Relaxed structures from a DFT study of the aqueous equilibrium [RuO2(OH)(H2O)2]⁺ ⇌ [RuO(OH)4] + H⁺

They can include metastable forms and fragments. Learned potentials proposed many of the starting structures.

A dissolved species (5 H, 5 O and 1 Ru atoms, charge +1, triplet), relaxed in B3LYP-D4 in a continuum of water:
11
pbc="F F F"
Ru 0.297 -0.023 -0.001
O 1.356 -0.882 1.032
O -0.503 -1.816 -0.674
O -1.426 0.492 0.467
O 1.006 0.347 -1.51
O 0.951 1.791 0.774
H -1.049 -1.726 -1.479
H 0.171 -2.494 -0.874
H -2.113 -0.179 0.28
H 0.695 1.928 1.706
H 0.614 2.563 0.28

A dissolved species (5 H, 5 O and 1 Ru atoms, charge +1, triplet), relaxed in B3LYP-D4 in a continuum of water:
11
pbc="F F F"
Ru -0.246 0.202 0.225
O -1.324 1.198 -1.245
O 0.78 -0.524 -1.143
O 0.858 -0.831 1.646
O -1.681 -0.514 0.82
O 0.129 1.684 0.989
H 1.818 -0.658 1.612
H -1.797 0.594 -1.849
H -0.774 1.775 -1.808
H 1.488 -1.127 -0.843
H 0.748 -1.8 1.597

A dissolved species (5 H, 5 O and 1 Ru atoms, charge +1, triplet), relaxed in B3LYP-D4 in a continuum of water:
11
pbc="F F F"
Ru -0.3 -0.252 0.04
O -0.863 -0.425 -1.954
O -0.048 -1.941 0.136
O 0.32 -0.038 2.007
O 1.001 0.946 -0.532
O -1.884 0.217 0.476
H 1.555 1.315 0.184
H -1.112 0.428 -2.358
H 0.247 0.873 2.35
H 1.24 -0.324 2.167
H -0.158 -0.799 -2.516

A dissolved species (7 H, 6 O and 1 Ru atoms, charge +1, triplet), relaxed in B3LYP-D4 in a continuum of water:
14
pbc="F F F"
Ru 0.839 0.259 0.007
O 0.687 1.714 -1.24
O -0.398 -0.865 -1.383
O 1.317 1.185 1.351
O 2.257 -0.355 -0.702
O 0.726 -1.506 1.244
O -1.241 0.646 0.701
H 0.25 2.469 -0.808
H -1 -1.518 -0.981
H -0.94 -0.315 -1.978
H 0.819 -2.342 0.752
H -0.105 -1.575 1.747
H -1.898 0.785 -0.003
H -1.314 1.417 1.292

A dissolved species (7 H, 6 O and 1 Ru atoms, charge +1, triplet), relaxed in B3LYP-D4 in a continuum of water:
14
pbc="F F F"
Ru 0.022 -0.54 -0.735
O -1.113 -0.138 -1.936
O -0.815 -2.171 -0.16
O 1.041 1.338 -1.038
O -1.34 0.565 0.645
O 1.309 -1.334 -1.51
O 1.062 -0.613 1.17
H 1.39 0.236 1.518
H 1.923 1.376 -0.627
H 0.566 -1.039 1.893
H 0.548 2.107 -0.697
H -0.918 1.034 1.387
H -1.896 1.224 0.193
H -1.779 -2.044 -0.104

A dissolved species (7 H, 6 O and 1 Ru atoms, charge +1, triplet), relaxed in B3LYP-D4 in a continuum of water:
14
pbc="F F F"
Ru 0.162 0.708 0.502
O 0.841 2.039 -0.309
O -1.634 1.384 0.606
O -0.264 -0.09 -1.535
O 2.03 -0.36 0.319
O 0.462 0.929 2.16
O -0.71 -1.248 0.874
H -1.096 -0.586 -1.626
H -1.882 1.778 -0.25
H 2.134 -1.095 0.95
H -0.27 -2.001 0.44
H 2.169 -0.739 -0.567
H -0.286 0.598 -2.223
H -1.658 -1.318 0.66

A dissolved species (5 H, 5 O and 1 Ru atoms, charge +1, singlet), relaxed in B3LYP-D4 in a continuum of water:
11
pbc="F F F"
Ru -0.094 0.298 0.135
O -1.216 1.16 -1.364
O 0.394 -0.993 -1.134
O 1.085 -0.538 1.661
O -1.444 -0.151 1.018
O 0.946 1.612 0.151
H 2.034 -0.568 1.433
H -1.627 0.518 -1.975
H -1.926 1.757 -1.058
H 1.017 -1.64 -0.749
H 0.831 -1.454 1.881

A dissolved species (7 H, 6 O and 1 Ru atoms, charge +1, singlet), relaxed in B3LYP-D4 in a continuum of water:
14
pbc="F F F"
Ru 0.504 -0.346 0.505
O -0.031 0.664 1.969
O 1.727 -1.274 1.051
O 1.379 1.128 -0.314
O -1.049 -1.378 0.842
O 0.542 -1.21 -1.395
O -1.203 0.819 -0.586
H 0.429 1.522 2.054
H 1.465 1.922 0.246
H -1.469 -1.097 1.677
H -0.28 -1.657 -1.671
H 0.795 -0.603 -2.116
H -0.887 1.277 -1.382
H -1.922 0.234 -0.88

A dissolved species (5 H, 5 O and 1 Ru atoms, charge +1, singlet), relaxed in B3LYP-D4 in a continuum of water:
11
pbc="F F F"
Ru -0.323 0.071 -0.069
O -1.581 -0.459 0.903
O 0.132 1.457 1.443
O -0.131 1.31 -1.18
O 1.248 -0.921 0.178
O -0.815 -1.311 -1.517
H 0.925 1.992 1.245
H 0.302 1.033 2.307
H 1.799 -0.529 0.883
H -0.055 -1.622 -2.047
H -1.503 -1.024 -2.147

A dissolved species with 12 outer waters (29 H, 17 O and 1 Ru atoms, charge +1, triplet), relaxed in B3LYP-D4 in a continuum of water:
47
pbc="F F F"
Ru -1.417 -1.417 0.909
O -2.038 -1.557 -1.038
O -1.078 -3.093 0.932
O -0.748 -1.226 2.828
O -0.192 -0.127 0.34
O -3 -1.021 1.418
H 0.442 0.27 1.017
H -2.238 -0.666 -1.493
H -1.03 -0.353 3.268
H 0.271 -1.314 2.916
H -1.426 -2.114 -1.626
O -0.308 3.656 -2.17
H 0.607 3.944 -2.034
H -0.248 2.888 -2.786
O 1.522 1.191 1.864
H 0.92 1.927 2.138
H 2.171 1.59 1.264
O -0.5 2.937 2.378
H -0.937 2.885 1.488
H -0.474 3.874 2.622
O 1.808 -1.347 2.988
H 1.953 -0.441 2.646
H 2.101 -1.961 2.266
O 1.376 0.003 -1.89
H 0.765 -0.025 -1.114
H 2.075 0.626 -1.638
O -2.613 0.694 -2.181
H -2.506 1.356 -1.466
H -1.862 0.889 -2.792
O -0.54 -3.114 -2.469
H 0.407 -3.012 -2.195
H -0.557 -2.899 -3.415
O -0.324 1.29 -3.598
H -0.144 1.151 -4.54
H 0.356 0.772 -3.1
O 1.999 -2.628 -1.583
H 2.716 -2.94 -2.157
H 1.928 -1.653 -1.744
O -1.529 2.357 -0.079
H -1.058 1.501 -0.01
H -1.039 2.864 -0.772
O -1.534 0.971 3.954
H -1.18 1.065 4.852
H -1.181 1.745 3.448
O 2.502 -3.163 1.085
H 3.434 -3.422 1.136
H 2.345 -2.954 0.132

A dissolved species with 12 outer waters (29 H, 17 O and 1 Ru atoms, charge +1, triplet), relaxed in B3LYP-D4 in a continuum of water:
47
pbc="F F F"
Ru -1.441 -0.509 0.887
O -2.349 -0.806 -0.935
O -1.422 -2.192 1.234
O -0.454 -0.056 2.632
O -0.092 0.306 -0.065
O -2.831 0.306 1.462
H 0.729 0.65 0.437
H -2.504 0.109 -1.341
H -0.31 0.953 2.635
H 0.474 -0.474 2.672
H -1.734 -1.308 -1.574
O 1.809 -2.079 -1.612
H 1.697 -2.478 -0.714
H 2.351 -2.712 -2.107
O -2.493 1.653 -1.808
H -1.655 1.675 -2.32
H -3.212 1.967 -2.411
O -1.866 3.252 0.431
H -2.09 2.689 -0.346
H -1.65 4.119 0.055
O 2.132 1.135 0.957
H 2.601 0.934 0.109
H 2.31 0.381 1.563
O 1.317 -3.097 0.886
H 1.53 -4.031 1.04
H 0.348 -3.027 0.988
O 2.952 0.464 -1.585
H 2.605 -0.459 -1.586
H 2.261 0.96 -2.062
O 1.943 -1.056 2.609
H 2.345 -1.319 3.474
H 1.855 -1.873 2.065
O -4.561 2.527 -3.37
H -4.82 1.899 -4.063
H -4.364 3.349 -3.847
O -0.781 -2.119 -2.535
H -0.79 -1.736 -3.426
H 0.165 -2.08 -2.242
O 0.165 1.228 -2.628
H 0.078 0.806 -1.742
H 0.142 0.487 -3.252
O 3.035 -1.682 5.037
H 3.934 -2.043 4.982
H 2.532 -2.357 5.521
O -0.034 2.5 2.357
H 0.816 2.39 1.892
H -0.675 2.759 1.647

A dissolved species with 12 outer waters (29 H, 17 O and 1 Ru atoms, charge +1, triplet), relaxed in B3LYP-D4 in a continuum of water:
47
pbc="F F F"
Ru 0.502 0.038 2.093
O -0.949 -1.261 1.466
O 1.652 -1.227 2.031
O 2.022 1.349 2.555
O 0.026 1.108 0.646
O -0.218 0.231 3.633
H 0.605 1.902 0.437
H -1.905 -0.883 1.459
H 1.706 2.304 2.654
H 2.671 1.339 1.774
H -0.716 -1.52 0.51
O 3.44 1.266 0.37
H 3.112 0.487 -0.146
H 4.427 1.216 0.383
O -3.377 -2.63 -2.306
H -3.942 -2.775 -3.08
H -2.932 -1.758 -2.453
O -3.354 -0.371 1.385
H -3.869 -1.081 0.924
H -3.244 0.349 0.725
O 6.176 1.119 0.423
H 6.53 1.143 1.326
H 6.607 1.863 -0.027
O -1.191 -4.214 -1.71
H -2.016 -3.766 -2.014
H -0.808 -4.61 -2.508
O 2.473 -0.864 -1.087
H 1.542 -1.187 -1.039
H 2.657 -0.77 -2.033
O -4.705 -2.372 0.096
H -4.601 -3.21 0.572
H -4.252 -2.511 -0.771
O 1.192 3.828 2.587
H 1.815 4.462 2.975
H 1.308 3.903 1.614
O -0.171 -1.783 -0.957
H -0.401 -2.708 -1.224
H -0.727 -1.217 -1.545
O -1.948 -0.308 -2.461
H -1.7 0.112 -3.298
H -2.194 0.424 -1.842
O -2.443 1.458 -0.464
H -2.654 2.398 -0.569
H -1.551 1.42 -0.043
O 1.573 3.172 -0.047
H 2.404 2.637 -0.067
H 1.427 3.499 -0.948

A dissolved species with 12 outer waters (29 H, 17 O and 1 Ru atoms, charge +1, triplet), relaxed in B3LYP-D4 in a continuum of water:
47
pbc="F F F"
Ru -1.909 -1.218 0.091
O -2.66 -1.706 -1.764
O -1.161 -2.753 0.231
O -1.09 -0.613 1.875
O -1.092 0.237 -0.731
O -3.49 -1.15 0.744
H -0.759 0.923 -0.064
H -3.056 -0.895 -2.201
H -0.956 0.382 1.846
H -0.132 -0.996 2.008
H -1.941 -2.077 -2.385
O -4.294 1.68 -0.209
H -4.193 0.889 0.346
H -4.077 1.358 -1.111
O -0.751 -2.654 -3.233
H -0.912 -2.591 -4.187
H -0.04 -1.994 -3.037
O -3.712 0.531 -2.741
H -4.5 0.431 -3.298
H -3.08 1.034 -3.281
O 3.65 1.445 0.167
H 3.63 1.866 -0.706
H 3.305 0.528 0.019
O -0.55 1.863 1.232
H -1.201 2.606 1.166
H 0.348 2.198 1.507
O 2.227 0.479 3.984
H 1.678 0.559 4.78
H 3.134 0.375 4.315
O 2.607 -1.067 -0.128
H 2.048 -1.013 -0.939
H 3.274 -1.773 -0.299
O 1.92 2.503 2.034
H 2.539 2.178 1.336
H 2.039 1.866 2.771
O 1.274 -1.459 2.214
H 1.76 -1.326 1.359
H 1.67 -0.819 2.849
O 0.951 -0.723 -2.322
H 1.303 -0.076 -2.953
H 0.231 -0.259 -1.835
O -2.611 3.578 0.872
H -2.46 4.275 0.216
H -3.219 2.933 0.43
O 4.489 -3.037 -0.578
H 4.376 -3.794 0.019
H 5.393 -2.727 -0.406

A dissolved species with 12 outer waters (29 H, 17 O and 1 Ru atoms, charge +1, singlet), relaxed in B3LYP-D4 in a continuum of water:
47
pbc="F F F"
Ru 0.342 2.112 0.39
O -0.656 2.344 -1.422
O -0.08 0.295 0.29
O 1.331 1.864 2.192
O -0.844 3.012 1.163
O 1.796 2.474 -0.366
H 2.015 1.142 2.053
H -0.17 1.74 -2.084
H -1.574 1.954 -1.299
H 0.255 -0.271 1.039
H 0.631 1.504 2.853
O 2.921 -0.138 1.457
H 3.755 -0.367 1.893
H 2.283 -0.863 1.671
O 2.772 -0.31 -1.4
H 2.869 -1.259 -1.564
H 2.83 -0.217 -0.423
O -0.805 -1.297 -3.872
H -0.35 -2.086 -4.208
H -1.45 -1.064 -4.56
O 0.759 -1.669 1.915
H 0.429 -1.719 2.839
H 0.279 -2.359 1.393
O 0.762 0.795 -2.948
H 0.242 0.043 -3.315
H 1.444 0.391 -2.356
O -0.723 -3.352 0.339
H -1.105 -2.696 -0.293
H -0.222 -3.972 -0.211
O -2.952 1.156 -0.801
H -3.797 1.372 -1.225
H -2.739 0.228 -1.062
O -1.69 -1.258 -1.219
H -1.024 -0.673 -0.782
H -1.402 -1.323 -2.156
O -0.109 -1.559 4.554
H 0.556 -1.695 5.247
H -0.882 -2.073 4.837
O -2.872 0.842 2.075
H -3.315 -0.009 2.209
H -2.879 0.976 1.103
O 1.985 2.334 -4.908
H 1.56 1.754 -4.234
H 2.22 1.735 -5.632
O -0.59 1.051 3.693
H -0.442 0.147 4.049
H -1.364 0.969 3.086

A dissolved species with 12 outer waters (29 H, 17 O and 1 Ru atoms, charge +1, singlet), relaxed in B3LYP-D4 in a continuum of water:
47
pbc="F F F"
Ru -1.41 1.191 0.636
O -2.218 2.013 -1.077
O -0.01 0.491 -0.39
O -0.58 0.408 2.381
O -2.709 0.132 0.762
O -1.082 2.74 1.193
H 0.408 0.451 2.262
H -1.505 2.583 -1.536
H -2.452 1.276 -1.743
H 0.721 0.169 0.211
H -0.747 -0.603 2.448
O 1.885 0.102 1.458
H 2.612 0.625 1.044
H 2.167 -0.828 1.621
O -2.828 0.118 -2.734
H -2.748 0.4 -3.658
H -2.185 -0.633 -2.628
O -0.32 3.364 -2.246
H 0.077 2.608 -2.73
H 0.336 3.547 -1.527
O -1.115 -1.953 -2.312
H -0.247 -1.569 -2.116
H -1.444 -2.281 -1.443
O 1.977 -2.543 2.131
H 2.127 -3.198 1.432
H 0.997 -2.51 2.246
O 3.479 0.745 -2.488
H 3.756 -0.184 -2.499
H 2.519 0.73 -2.729
O -1.991 -3.27 4.629
H -2.287 -2.609 5.275
H -1.404 -3.857 5.133
O 0.78 0.892 -2.956
H 0.421 0.677 -2.061
H 0.346 0.277 -3.567
O -2.189 -2.667 0.15
H -2.795 -3.424 0.133
H -2.757 -1.883 0.257
O 3.433 1.802 0.007
H 3.521 1.406 -0.901
H 4.316 2.125 0.243
O -0.763 -2.157 2.457
H -1.208 -2.559 3.244
H -1.273 -2.451 1.665
O 1.433 3.749 -0.138
H 2.151 3.074 -0.092
H 0.804 3.485 0.553

A dissolved species with 12 outer waters (29 H, 17 O and 1 Ru atoms, charge +1, singlet), relaxed in B3LYP-D4 in a continuum of water:
47
pbc="F F F"
Ru -0.889 1.638 -0.34
O -2.122 2.066 -1.96
O -0.776 -0.168 -0.867
O 0.306 1.384 1.306
O -2.194 1.903 0.677
O 0.303 2.586 -1.042
H 1.265 1.122 1.086
H -1.68 1.885 -2.855
H -2.988 1.543 -1.94
H -0.17 -0.733 -0.306
H -0.076 0.721 1.994
O -0.653 -0.193 3.079
H -0.027 -0.953 3.118
H -1.521 -0.565 2.78
O 2.783 0.83 0.801
H 3.136 0.43 1.638
H 3.241 1.697 0.673
O 3.54 -0.489 3.049
H 3.468 0.041 3.858
H 2.77 -1.108 3.076
O -0.939 1.599 -4.236
H -1.549 1.616 -4.99
H -0.687 0.647 -4.116
O 1.322 -2.096 2.867
H 1.3 -2.994 3.231
H 1.171 -2.187 1.891
O 3.905 3.271 0.299
H 4.838 3.369 0.545
H 3.449 3.974 0.788
O -4.367 0.733 -1.813
H -4.086 -0.108 -1.376
H -4.714 0.472 -2.68
O -3.106 -1.099 2.276
H -3.372 -1.932 2.693
H -3.182 -1.26 1.306
O 2.98 -1.117 -1.079
H 3.027 -0.357 -0.445
H 3.811 -1.601 -0.961
O -3.224 -1.362 -0.482
H -2.322 -1.027 -0.693
H -3.266 -2.258 -0.85
O -0.255 -0.911 -3.476
H -0.892 -1.598 -3.727
H -0.471 -0.695 -2.539
O 0.813 -2.03 0.211
H 0.457 -2.848 -0.168
H 1.643 -1.831 -0.302

A dissolved species with 12 outer waters (29 H, 17 O and 1 Ru atoms, charge +1, singlet), relaxed in B3LYP-D4 in a continuum of water:
47
pbc="F F F"
Ru 0.54 1.797 0.526
O -0.546 1.933 -1.202
O -0.097 0.037 0.691
O 1.7 1.676 2.25
O -0.446 2.919 1.289
O 1.988 1.856 -0.327
H 2.341 0.889 2.141
H 0.044 1.937 -2.053
H -1.172 1.148 -1.313
H 0.092 -0.371 1.581
H 1.147 1.475 3.073
O -2.557 -2.188 2.391
H -2.944 -1.464 1.833
H -3.165 -2.284 3.139
O 3.279 -0.345 1.857
H 2.904 -0.802 1.072
H 3.179 -0.975 2.61
O 0.873 1.871 -3.308
H 1.467 1.084 -3.206
H 0.267 1.663 -4.055
O -2.223 -0.05 -1.595
H -2.665 0.164 -2.463
H -1.745 -0.881 -1.738
O -3.531 -0.148 0.844
H -3.121 -0.122 -0.053
H -4.484 -0.212 0.683
O -0.095 -1.314 3.008
H 0.523 -2.054 3.113
H -0.996 -1.708 2.848
O 2.549 -0.249 -2.905
H 2.361 -0.713 -2.054
H 2.49 -0.937 -3.585
O -3.283 0.726 -3.931
H -2.504 0.925 -4.503
H -3.807 0.079 -4.427
O 0.242 1.02 4.321
H 0.751 0.931 5.141
H 0.076 0.097 4.006
O -0.967 1.33 -5.348
H -1.063 2.089 -5.947
H -0.678 0.601 -5.921
O 3.044 -1.974 4.074
H 2.302 -1.685 4.629
H 2.867 -2.912 3.901
O 2.02 -1.428 -0.448
H 1.882 -2.387 -0.469
H 1.16 -1.045 -0.174
